Relaxed crystal structures

NaTa3N5 (Cmcm), relaxed in PBE:
{"group": "Cmcm", "cell": {"a": 4.028, "b": 10.256, "c": 10.424}, "sites": [["Na", "4c", 0, 0.0063, 0.25], ["Ta", "4c", 0, 0.2982, 0.25], ["Ta", "8f", 0, 0.3595, 0.5463], ["N", "4c", 0, 0.753, 0.25], ["N", "8f", 0, 0.1802, 0.079], ["N", "8f", 0, 0.4552, 0.1213]]}

NaBa3N (P63/mmc), relaxed in PBE:
{"group": "P6_3/mmc", "cell": {"a": 8.495, "c": 6.942}, "sites": [["Ba", "6h", 0.1427, 0.2854, 0.25], ["Na", "2d", "1/3", "2/3", 0.75], ["N", "2a", 0, 0, 0]]}

Ba3PbN (Pm-3m), relaxed in PBE:
{"group": "Pm-3m", "cell": {"a": 5.577}, "sites": [["Ba", "3c", 0, 0.5, 0.5], ["Pb", "1a", 0, 0, 0], ["N", "1b", 0.5, 0.5, 0.5]]}

Ti2InN (P63/mmc), relaxed in PBE:
{"group": "P6_3/mmc", "cell": {"a": 3.092, "c": 14.049}, "sites": [["Ti", "4f", "1/3", "2/3", 0.0789], ["In", "2d", "1/3", "2/3", 0.75], ["N", "2a", 0, 0, 0]]}

La5Sn3 (I4/mcm), no spin, relaxed in PBE:
{"group": "I4/mcm", "cell": {"a": 12.841, "c": 6.346}, "sites": [["La", "4b", 0, 0.5, 0.25], ["La", "16k", 0.0863, 0.2179, 0], ["Sn", "4a", 0, 0, 0.25], ["Sn", "8h", 0.1601, 0.6601, 0]]}
